Relaxed structures from a DFT study of Al(C2H5)2 adsorbed on Al-terminated θ-CuAl2(001)

They can include metastable forms and reference structures, such as a clean host or a free molecule. Learned potentials proposed many of the starting structures, and made any amorphous part.

A slab (Al65C4Cu24H10), relaxed in rev-vdW-DF2 with the first 48 atoms held:
103
Lattice="12.0884 0 0 0 12.0884 0 0 0 25" pbc="T T F"
Al 3.979 0.957 6
Al 10.023 0.957 6
Al 0.957 2.065 6
Al 7.001 2.065 6
Al 5.088 3.979 6
Al 11.132 3.979 6
Al 2.065 5.088 6
Al 8.11 5.088 6
Al 3.979 7.001 6
Al 10.023 7.001 6
Al 0.957 8.11 6
Al 7.001 8.11 6
Al 5.088 10.023 6
Al 11.132 10.023 6
Al 2.065 11.132 6
Al 8.11 11.132 6
Cu 0 0 7.218
Cu 6.044 0 7.218
Cu 3.022 3.022 7.218
Cu 9.066 3.022 7.218
Cu 0 6.044 7.218
Cu 6.044 6.044 7.218
Cu 3.022 9.066 7.218
Cu 9.066 9.066 7.218
Al 2.065 0.957 8.435
Al 8.11 0.957 8.435
Al 5.088 2.065 8.435
Al 11.132 2.065 8.435
Al 0.957 3.979 8.435
Al 7.001 3.979 8.435
Al 3.979 5.088 8.435
Al 10.023 5.088 8.435
Al 2.065 7.001 8.435
Al 8.11 7.001 8.435
Al 5.088 8.11 8.435
Al 11.132 8.11 8.435
Al 0.957 10.023 8.435
Al 7.001 10.023 8.435
Al 3.979 11.132 8.435
Al 10.023 11.132 8.435
Cu 0 0 9.653
Cu 6.044 0 9.653
Cu 3.022 3.022 9.653
Cu 9.066 3.022 9.653
Cu 0 6.044 9.653
Cu 6.044 6.044 9.653
Cu 3.022 9.066 9.653
Cu 9.066 9.066 9.653
Al 3.966 0.928 10.797
Al 10.014 0.948 10.818
Al 0.941 2.074 10.822
Al 6.984 2.06 10.783
Al 5.079 3.961 10.812
Al 11.136 3.974 10.822
Al 2.079 5.107 10.8
Al 8.105 5.122 10.843
Al 9.997 7.002 10.805
Al 0.936 8.12 10.8
Al 7.008 8.095 10.842
Al 5.113 9.995 10.777
Al 11.137 10.015 10.825
Al 2.076 11.129 10.828
Al 8.118 11.142 10.817
Al 3.989 7.005 10.874
Cu 3.008 2.992 12.113
Cu 9.078 3.041 12.124
Cu 12.057 6.037 12.101
Cu 3.015 9.044 12.132
Cu 9.069 9.096 12.118
Cu 0.011 12.083 12.135
Cu 6.057 12.068 12.098
Cu 6.019 6.031 12.175
Al 6.913 3.791 13.017
Al 6.929 9.954 13.049
Al 2.14 0.871 13.086
Al 8.116 0.96 13.11
Al 5.04 1.989 13.125
Al 11.178 2.109 13.103
Al 0.941 3.972 13.109
Al 3.851 5.067 13.116
Al 9.93 5.197 13.062
Al 2.018 6.965 13.088
Al 11.119 8.102 13.12
Al 0.896 9.953 13.093
Al 4.013 11.103 13.112
Al 9.981 11.204 13.103
Al 8.118 7.148 13.289
Al 5.025 8.181 13.288
Al 6.026 6.164 14.678
H 3.93 8.307 15.199
C 4.809 7.712 15.528
H 7.272 4.304 15.944
H 4.878 3.462 16.038
H 6.106 9.416 15.967
H 4.295 6.891 16.069
C 6.446 4.979 16.231
C 5.657 8.556 16.49
C 5.268 4.17 16.788
H 6.487 7.977 16.923
H 6.867 5.636 17.015
H 4.427 4.815 17.091
H 5.053 8.946 17.324
H 5.558 3.581 17.675

A slab (Al65C4Cu24H10), relaxed in rev-vdW-DF2 with the first 48 atoms held:
103
Lattice="12.0884 0 0 0 12.0884 0 0 0 25" pbc="T T F"
Al 3.979 0.957 6
Al 10.023 0.957 6
Al 0.957 2.065 6
Al 7.001 2.065 6
Al 5.088 3.979 6
Al 11.132 3.979 6
Al 2.065 5.088 6
Al 8.11 5.088 6
Al 3.979 7.001 6
Al 10.023 7.001 6
Al 0.957 8.11 6
Al 7.001 8.11 6
Al 5.088 10.023 6
Al 11.132 10.023 6
Al 2.065 11.132 6
Al 8.11 11.132 6
Cu 0 0 7.218
Cu 6.044 0 7.218
Cu 3.022 3.022 7.218
Cu 9.066 3.022 7.218
Cu 0 6.044 7.218
Cu 6.044 6.044 7.218
Cu 3.022 9.066 7.218
Cu 9.066 9.066 7.218
Al 2.065 0.957 8.435
Al 8.11 0.957 8.435
Al 5.088 2.065 8.435
Al 11.132 2.065 8.435
Al 0.957 3.979 8.435
Al 7.001 3.979 8.435
Al 3.979 5.088 8.435
Al 10.023 5.088 8.435
Al 2.065 7.001 8.435
Al 8.11 7.001 8.435
Al 5.088 8.11 8.435
Al 11.132 8.11 8.435
Al 0.957 10.023 8.435
Al 7.001 10.023 8.435
Al 3.979 11.132 8.435
Al 10.023 11.132 8.435
Cu 0 0 9.653
Cu 6.044 0 9.653
Cu 3.022 3.022 9.653
Cu 9.066 3.022 9.653
Cu 0 6.044 9.653
Cu 6.044 6.044 9.653
Cu 3.022 9.066 9.653
Cu 9.066 9.066 9.653
Al 3.974 0.954 10.823
Al 10.015 0.953 10.825
Al 0.948 2.075 10.818
Al 7.002 2.093 10.804
Al 5.122 3.985 10.843
Al 11.141 3.971 10.817
Al 2.061 5.105 10.783
Al 8.093 5.08 10.845
Al 3.962 7.009 10.813
Al 9.994 6.974 10.777
Al 0.928 8.123 10.797
Al 5.107 10.011 10.799
Al 11.13 10.013 10.827
Al 2.075 11.148 10.822
Al 8.12 11.154 10.798
Al 7.007 8.1 10.873
Cu 6.037 0.035 12.101
Cu 3.041 3.01 12.124
Cu 9.095 3.021 12.12
Cu 12.069 6.031 12.098
Cu 2.994 9.08 12.114
Cu 9.047 9.076 12.13
Cu 12.083 12.078 12.135
Cu 6.032 6.074 12.178
Al 3.795 5.173 13.02
Al 9.955 5.159 13.049
Al 2.109 0.91 13.103
Al 8.101 0.971 13.12
Al 11.204 2.108 13.103
Al 5.201 2.165 13.061
Al 0.96 3.973 13.11
Al 1.992 7.046 13.123
Al 11.106 8.077 13.109
Al 5.076 8.245 13.109
Al 0.873 9.95 13.086
Al 6.972 10.079 13.09
Al 3.972 11.148 13.109
Al 9.953 11.194 13.093
Al 7.152 3.978 13.302
Al 8.186 7.068 13.288
Al 6.175 6.071 14.682
H 8.329 8.177 15.19
C 7.735 7.297 15.518
H 4.297 4.891 15.985
H 9.443 6.007 15.961
H 3.49 7.298 16.006
H 6.913 7.809 16.057
C 4.985 5.715 16.247
C 8.58 6.451 16.481
C 4.193 6.921 16.768
H 8.004 5.619 16.912
H 5.635 5.309 17.044
H 4.85 7.762 17.043
H 8.965 7.057 17.317
H 3.602 6.668 17.663

A slab (Al65C4Cu24H10), relaxed in rev-vdW-DF2 with the first 48 atoms held:
103
Lattice="12.0884 0 0 0 12.0884 0 0 0 25" pbc="T T F"
Al 3.979 0.957 6
Al 10.023 0.957 6
Al 0.957 2.065 6
Al 7.001 2.065 6
Al 5.088 3.979 6
Al 11.132 3.979 6
Al 2.065 5.088 6
Al 8.11 5.088 6
Al 3.979 7.001 6
Al 10.023 7.001 6
Al 0.957 8.11 6
Al 7.001 8.11 6
Al 5.088 10.023 6
Al 11.132 10.023 6
Al 2.065 11.132 6
Al 8.11 11.132 6
Cu 0 0 7.218
Cu 6.044 0 7.218
Cu 3.022 3.022 7.218
Cu 9.066 3.022 7.218
Cu 0 6.044 7.218
Cu 6.044 6.044 7.218
Cu 3.022 9.066 7.218
Cu 9.066 9.066 7.218
Al 2.065 0.957 8.435
Al 8.11 0.957 8.435
Al 5.088 2.065 8.435
Al 11.132 2.065 8.435
Al 0.957 3.979 8.435
Al 7.001 3.979 8.435
Al 3.979 5.088 8.435
Al 10.023 5.088 8.435
Al 2.065 7.001 8.435
Al 8.11 7.001 8.435
Al 5.088 8.11 8.435
Al 11.132 8.11 8.435
Al 0.957 10.023 8.435
Al 7.001 10.023 8.435
Al 3.979 11.132 8.435
Al 10.023 11.132 8.435
Cu 0 0 9.653
Cu 6.044 0 9.653
Cu 3.022 3.022 9.653
Cu 9.066 3.022 9.653
Cu 0 6.044 9.653
Cu 6.044 6.044 9.653
Cu 3.022 9.066 9.653
Cu 9.066 9.066 9.653
Al 3.952 0.928 10.777
Al 10.019 0.949 10.825
Al 0.949 2.075 10.817
Al 6.991 2.063 10.828
Al 5.101 3.95 10.797
Al 11.141 3.97 10.818
Al 2.083 5.083 10.783
Al 8.125 5.096 10.822
Al 3.987 6.983 10.813
Al 10.02 6.996 10.822
Al 0.962 8.145 10.843
Al 6.987 8.129 10.8
Al 11.159 10.024 10.805
Al 2.058 11.117 10.844
Al 8.131 11.142 10.799
Al 5.078 10.028 10.874
Cu 12.086 0.03 12.119
Cu 3.009 3.003 12.098
Cu 9.056 3.017 12.135
Cu 6.058 6.015 12.114
Cu 12.077 6.063 12.124
Cu 9.1 9.059 12.101
Cu 6.053 12.068 12.131
Cu 3.05 9.054 12.176
Al 2.137 0.889 13.049
Al 2.153 6.814 13.018
Al 8.171 0.887 13.093
Al 5.054 2.038 13.111
Al 11.174 2.138 13.103
Al 6.928 3.894 13.086
Al 0.951 3.982 13.11
Al 4.026 5.012 13.125
Al 9.976 5.131 13.103
Al 8.126 6.994 13.109
Al 5.219 8.093 13.113
Al 11.229 8.221 13.062
Al 7.053 9.99 13.088
Al 10.037 11.124 13.12
Al 0.952 10.173 13.296
Al 4.043 11.207 13.288
Al 3.046 9.192 14.679
H 5.149 11.337 15.193
C 4.269 10.745 15.522
H 2.98 0.366 15.965
H 4.222 6.497 16.028
H 1.824 7.327 15.96
H 4.78 9.922 16.062
C 2.649 8.007 16.238
C 3.425 11.591 16.486
C 3.837 7.204 16.782
H 2.593 11.016 16.92
H 2.233 8.661 17.026
H 4.679 7.854 17.073
H 4.032 11.978 17.32
H 3.562 6.616 17.673

A slab (Al65C4Cu24H10), relaxed in rev-vdW-DF2 with the first 48 atoms held:
103
Lattice="12.0884 0 0 0 12.0884 0 0 0 25" pbc="T T F"
Al 3.979 0.957 6
Al 10.023 0.957 6
Al 0.957 2.065 6
Al 7.001 2.065 6
Al 5.088 3.979 6
Al 11.132 3.979 6
Al 2.065 5.088 6
Al 8.11 5.088 6
Al 3.979 7.001 6
Al 10.023 7.001 6
Al 0.957 8.11 6
Al 7.001 8.11 6
Al 5.088 10.023 6
Al 11.132 10.023 6
Al 2.065 11.132 6
Al 8.11 11.132 6
Cu 0 0 7.218
Cu 6.044 0 7.218
Cu 3.022 3.022 7.218
Cu 9.066 3.022 7.218
Cu 0 6.044 7.218
Cu 6.044 6.044 7.218
Cu 3.022 9.066 7.218
Cu 9.066 9.066 7.218
Al 2.065 0.957 8.435
Al 8.11 0.957 8.435
Al 5.088 2.065 8.435
Al 11.132 2.065 8.435
Al 0.957 3.979 8.435
Al 7.001 3.979 8.435
Al 3.979 5.088 8.435
Al 10.023 5.088 8.435
Al 2.065 7.001 8.435
Al 8.11 7.001 8.435
Al 5.088 8.11 8.435
Al 11.132 8.11 8.435
Al 0.957 10.023 8.435
Al 7.001 10.023 8.435
Al 3.979 11.132 8.435
Al 10.023 11.132 8.435
Cu 0 0 9.653
Cu 6.044 0 9.653
Cu 3.022 3.022 9.653
Cu 9.066 3.022 9.653
Cu 0 6.044 9.653
Cu 6.044 6.044 9.653
Cu 3.022 9.066 9.653
Cu 9.066 9.066 9.653
Al 3.97 0.949 10.819
Al 9.986 0.963 10.841
Al 0.961 2.084 10.783
Al 5.12 3.949 10.775
Al 11.149 3.987 10.814
Al 2.092 5.098 10.799
Al 3.98 6.989 10.827
Al 10.003 6.988 10.799
Al 0.949 8.125 10.823
Al 6.99 8.132 10.797
Al 5.096 10.02 10.826
Al 11.138 10.019 10.821
Al 2.074 11.141 10.816
Al 8.107 11.158 10.802
Al 7.023 2.055 10.852
Al 8.103 5.076 10.872
Cu 3.043 3.007 12.099
Cu 0.029 6.058 12.115
Cu 6.065 6.052 12.129
Cu 3.028 9.054 12.135
Cu 9.074 9.1 12.1
Cu 6.013 12.086 12.12
Cu 12.066 12.078 12.12
Cu 9.081 3.052 12.184
Al 5.162 2.143 13.048
Al 11.318 2.157 13.015
Al 2.059 0.949 13.109
Al 1.037 4.028 13.134
Al 4.007 5.051 13.109
Al 10.033 5.224 13.108
Al 2.152 6.926 13.085
Al 8.139 7.056 13.089
Al 11.144 8.131 13.106
Al 5.162 8.173 13.091
Al 0.917 9.984 13.106
Al 7.013 10.041 13.123
Al 3.904 11.173 13.104
Al 9.902 11.236 13.051
Al 7.944 0.955 13.319
Al 6.937 4.05 13.297
Al 8.933 3.025 14.7
H 6.768 5.162 15.191
C 7.371 4.286 15.512
H 11.393 1.084 15.664
H 5.668 2.996 15.971
H 8.199 4.799 16.04
C 10.096 2.739 16.305
H 10.891 3.505 16.277
H 9.939 0.562 16.526
C 10.71 1.347 16.491
C 6.539 3.435 16.482
H 7.119 2.597 16.899
H 9.463 2.989 17.175
H 6.167 4.035 17.328
H 11.299 1.282 17.421

A slab (Al65C4Cu24H10), relaxed in rev-vdW-DF2 with the first 48 atoms held:
103
Lattice="12.0884 0 0 0 12.0884 0 0 0 25" pbc="T T F"
Al 3.979 0.957 6
Al 10.023 0.957 6
Al 0.957 2.065 6
Al 7.001 2.065 6
Al 5.088 3.979 6
Al 11.132 3.979 6
Al 2.065 5.088 6
Al 8.11 5.088 6
Al 3.979 7.001 6
Al 10.023 7.001 6
Al 0.957 8.11 6
Al 7.001 8.11 6
Al 5.088 10.023 6
Al 11.132 10.023 6
Al 2.065 11.132 6
Al 8.11 11.132 6
Cu 0 0 7.218
Cu 6.044 0 7.218
Cu 3.022 3.022 7.218
Cu 9.066 3.022 7.218
Cu 0 6.044 7.218
Cu 6.044 6.044 7.218
Cu 3.022 9.066 7.218
Cu 9.066 9.066 7.218
Al 2.065 0.957 8.435
Al 8.11 0.957 8.435
Al 5.088 2.065 8.435
Al 11.132 2.065 8.435
Al 0.957 3.979 8.435
Al 7.001 3.979 8.435
Al 3.979 5.088 8.435
Al 10.023 5.088 8.435
Al 2.065 7.001 8.435
Al 8.11 7.001 8.435
Al 5.088 8.11 8.435
Al 11.132 8.11 8.435
Al 0.957 10.023 8.435
Al 7.001 10.023 8.435
Al 3.979 11.132 8.435
Al 10.023 11.132 8.435
Cu 0 0 9.653
Cu 6.044 0 9.653
Cu 3.022 3.022 9.653
Cu 9.066 3.022 9.653
Cu 0 6.044 9.653
Cu 6.044 6.044 9.653
Cu 3.022 9.066 9.653
Cu 9.066 9.066 9.653
Al 3.961 0.947 10.807
Al 9.996 0.95 10.839
Al 0.952 2.093 10.78
Al 6.986 2.059 10.812
Al 5.092 3.958 10.787
Al 11.138 3.999 10.822
Al 2.089 5.103 10.801
Al 3.98 6.991 10.823
Al 10.019 6.983 10.81
Al 0.947 8.13 10.822
Al 6.994 8.117 10.814
Al 5.097 10.007 10.821
Al 11.138 10.017 10.815
Al 2.069 11.143 10.821
Al 8.113 11.145 10.808
Al 8.134 5.086 10.854
Cu 12.068 0.004 12.129
Cu 3.018 3.024 12.101
Cu 6.072 6.04 12.135
Cu 0.037 6.072 12.11
Cu 3.023 9.068 12.134
Cu 9.065 9.069 12.105
Cu 6.016 12.073 12.113
Cu 9.062 3.021 12.176
Al 11.292 2.162 13.03
Al 2.061 0.963 13.104
Al 5.052 2.039 13.117
Al 6.855 3.902 13.084
Al 1.003 4.033 13.13
Al 3.991 5.076 13.111
Al 2.148 6.95 13.092
Al 8.193 6.968 13.069
Al 5.139 8.148 13.104
Al 11.136 8.127 13.116
Al 0.903 9.985 13.1
Al 6.991 10.009 13.112
Al 3.909 11.183 13.094
Al 9.961 11.157 13.088
Al 8.051 0.893 13.158
Al 10.137 5.152 13.21
Al 9.037 3.126 14.727
H 6.862 4.757 15.272
H 10.862 1.36 15.493
C 7.605 4.118 15.791
C 10.157 2.043 16.005
H 7.002 3.325 16.27
H 8.874 5.808 16.377
H 8.695 0.477 16.469
H 10.799 2.765 16.543
C 8.31 4.988 16.849
C 9.302 1.235 16.992
H 9.025 4.403 17.448
H 7.588 5.44 17.548
H 8.606 1.877 17.555
H 9.923 0.703 17.732
